Relaxed surfaces of MoTiCo2Si2 (Pmn21)

Miller indices refer to the conventional cell with roughly a = 3.6 Å, b = 6.0 Å, c = 6.9 Å. A slab's termination, or an adsorbate's site, needn't be the most stable one. Unless it was free, the lattice is the bulk crystal's, which may come from another functional.

A (120) slab (16 Co, 8 Mo, 16 Si and 8 Ti atoms), relaxed in RPBE:
48
Lattice="7.0064 0 0 0 9.4947 0 0 0 23.1466" pbc="T T F"
Si 6.162 6.974 7.313
Si 4.362 2.136 7.369
Ti 5.666 4.431 7.699
Mo 4.799 9.192 7.831
Co 6.555 1.691 8.052
Co 3.126 3.949 8.15
Co 4.004 6.413 8.053
Co 0.39 8.692 8.203
Si 0.899 3.486 8.484
Ti 2.176 1.232 8.596
Mo 1.241 6.001 8.568
Si 2.616 8.153 8.591
Si 6.193 0.237 9.822
Si 4.327 4.941 9.79
Ti 5.745 7.135 9.924
Mo 4.747 2.397 9.961
Co 6.574 4.436 10.251
Co 3.941 9.147 10.322
Co 0.495 1.997 10.418
Co 3.058 6.694 10.493
Ti 2.183 3.916 10.795
Mo 1.277 8.707 10.859
Si 2.689 1.389 11.129
Si 0.848 6.167 11.069
Si 6.193 2.996 12.018
Si 4.351 7.712 12.077
Mo 4.78 5.172 12.288
Ti 5.686 0.468 12.352
Co 3.998 2.388 12.728
Co 6.561 7.185 12.653
Co 0.438 4.732 12.825
Co 3.071 9.443 12.895
Mo 1.244 1.987 13.186
Ti 2.242 6.744 13.223
Si 2.689 4.147 13.324
Si 0.824 8.938 13.356
Ti 5.679 3.153 14.551
Si 6.119 5.726 14.555
Mo 4.744 7.878 14.578
Si 4.402 0.898 14.663
Co 3.894 5.187 14.943
Co 6.629 0.435 14.997
Co 3.052 2.693 15.095
Co 0.501 7.466 15.094
Mo 1.296 4.687 15.316
Ti 2.163 9.448 15.447
Si 0.859 2.248 15.777
Si 2.659 6.905 15.833

A (120) slab with N added as an adsorbate (16 Co, 8 Mo, 1 N, 16 Si and 8 Ti atoms), relaxed in RPBE with the first 28 atoms held:
49
Lattice="7.0064 0 0 0 9.4947 0 0 0 23.1466" pbc="T T F"
Si 4.362 2.136 6.119
Si 6.162 6.974 6.063
Ti 5.666 4.431 6.449
Mo 4.799 9.192 6.581
Co 6.555 1.691 6.802
Co 4.004 6.413 6.803
Co 3.126 3.949 6.9
Co 0.39 8.692 6.953
Si 0.899 3.486 7.234
Ti 2.176 1.232 7.346
Mo 1.241 6.001 7.318
Si 2.616 8.153 7.341
Si 4.327 4.941 8.54
Si 6.193 0.237 8.572
Mo 4.747 2.397 8.711
Ti 5.745 7.135 8.674
Co 6.574 4.436 9.001
Co 3.941 9.147 9.072
Co 0.495 1.997 9.168
Co 3.058 6.694 9.243
Ti 2.183 3.916 9.545
Mo 1.277 8.707 9.609
Si 0.848 6.167 9.819
Si 2.689 1.389 9.879
Si 6.193 2.996 10.768
Si 4.351 7.712 10.827
Mo 4.78 5.172 11.038
Ti 5.686 0.468 11.102
Co 6.557 7.21 11.414
Co 3.987 2.407 11.47
Co 0.44 4.736 11.554
Co 3.098 9.419 11.665
Mo 1.244 1.987 11.931
Ti 2.227 6.725 11.951
Si 2.677 4.16 12.068
Si 0.837 8.946 12.13
Ti 5.712 3.186 13.303
Si 6.143 5.73 13.261
Si 4.378 1.001 13.351
Mo 4.752 7.948 13.503
Co 3.907 5.227 13.667
Co 6.633 0.464 13.836
Co 3.056 2.763 13.852
Co 0.408 7.543 13.973
Mo 1.307 4.717 14.075
Ti 2.218 0.012 14.204
Si 0.88 2.291 14.542
Si 2.606 6.911 14.589
N 6.064 8.511 14.765

A (120) slab with N added as an adsorbate (16 Co, 8 Mo, 1 N, 16 Si and 8 Ti atoms), relaxed in RPBE with the first 28 atoms held:
49
Lattice="7.0064 0 0 0 9.4947 0 0 0 23.1466" pbc="T T F"
Si 4.362 2.136 6.119
Si 6.162 6.974 6.063
Ti 5.666 4.431 6.449
Mo 4.799 9.192 6.581
Co 6.555 1.691 6.802
Co 4.004 6.413 6.803
Co 3.126 3.949 6.9
Co 0.39 8.692 6.953
Si 0.899 3.486 7.234
Ti 2.176 1.232 7.346
Mo 1.241 6.001 7.318
Si 2.616 8.153 7.341
Si 4.327 4.941 8.54
Si 6.193 0.237 8.572
Mo 4.747 2.397 8.711
Ti 5.745 7.135 8.674
Co 6.574 4.436 9.001
Co 3.941 9.147 9.072
Co 0.495 1.997 9.168
Co 3.058 6.694 9.243
Ti 2.183 3.916 9.545
Mo 1.277 8.707 9.609
Si 0.848 6.167 9.819
Si 2.689 1.389 9.879
Si 6.193 2.996 10.768
Si 4.351 7.712 10.827
Mo 4.78 5.172 11.038
Ti 5.686 0.468 11.102
Co 6.563 7.208 11.379
Co 3.989 2.401 11.466
Co 0.446 4.727 11.601
Co 3.08 9.439 11.64
Mo 1.251 1.982 11.928
Ti 2.238 6.765 11.98
Si 2.691 4.163 12.071
Si 0.84 8.943 12.087
Si 6.093 5.797 13.203
Mo 4.67 7.885 13.342
Si 4.387 0.943 13.385
Ti 5.719 3.187 13.451
Co 6.589 0.348 13.691
Co 3.886 5.198 13.683
Co 3.003 2.707 13.84
Co 0.514 7.452 13.834
Mo 1.222 4.652 14.124
Ti 2.231 9.331 14.174
Si 0.896 2.013 14.566
Si 2.63 6.841 14.619
N 6.968 3.49 15.006

A (120) slab with N added as an adsorbate (16 Co, 8 Mo, 1 N, 16 Si and 8 Ti atoms), relaxed in RPBE with the first 28 atoms held:
49
Lattice="7.0064 0 0 0 9.4947 0 0 0 23.1466" pbc="T T F"
Si 4.362 2.136 6.119
Si 6.162 6.974 6.063
Ti 5.666 4.431 6.449
Mo 4.799 9.192 6.581
Co 6.555 1.691 6.802
Co 4.004 6.413 6.803
Co 3.126 3.949 6.9
Co 0.39 8.692 6.953
Si 0.899 3.486 7.234
Ti 2.176 1.232 7.346
Mo 1.241 6.001 7.318
Si 2.616 8.153 7.341
Si 4.327 4.941 8.54
Si 6.193 0.237 8.572
Mo 4.747 2.397 8.711
Ti 5.745 7.135 8.674
Co 6.574 4.436 9.001
Co 3.941 9.147 9.072
Co 0.495 1.997 9.168
Co 3.058 6.694 9.243
Ti 2.183 3.916 9.545
Mo 1.277 8.707 9.609
Si 0.848 6.167 9.819
Si 2.689 1.389 9.879
Si 6.193 2.996 10.768
Si 4.351 7.712 10.827
Mo 4.78 5.172 11.038
Ti 5.686 0.468 11.102
Co 6.574 7.172 11.392
Co 3.983 2.406 11.485
Co 0.449 4.728 11.565
Co 3.066 9.446 11.662
Mo 1.255 1.99 11.933
Si 2.707 4.186 12.127
Si 0.808 8.946 12.107
Ti 2.254 6.779 12.158
Ti 5.727 3.122 13.303
Si 6.091 5.695 13.251
Mo 4.87 7.997 13.271
Si 4.372 0.963 13.417
Co 6.605 0.43 13.726
Co 3.803 5.389 13.758
Co 3.05 2.742 13.873
Co 0.319 7.511 13.857
Mo 1.145 4.505 14.078
N 3.356 7.304 14.218
Ti 2.274 9.196 14.179
Si 0.911 2.081 14.548
Si 1.957 6.606 15.08
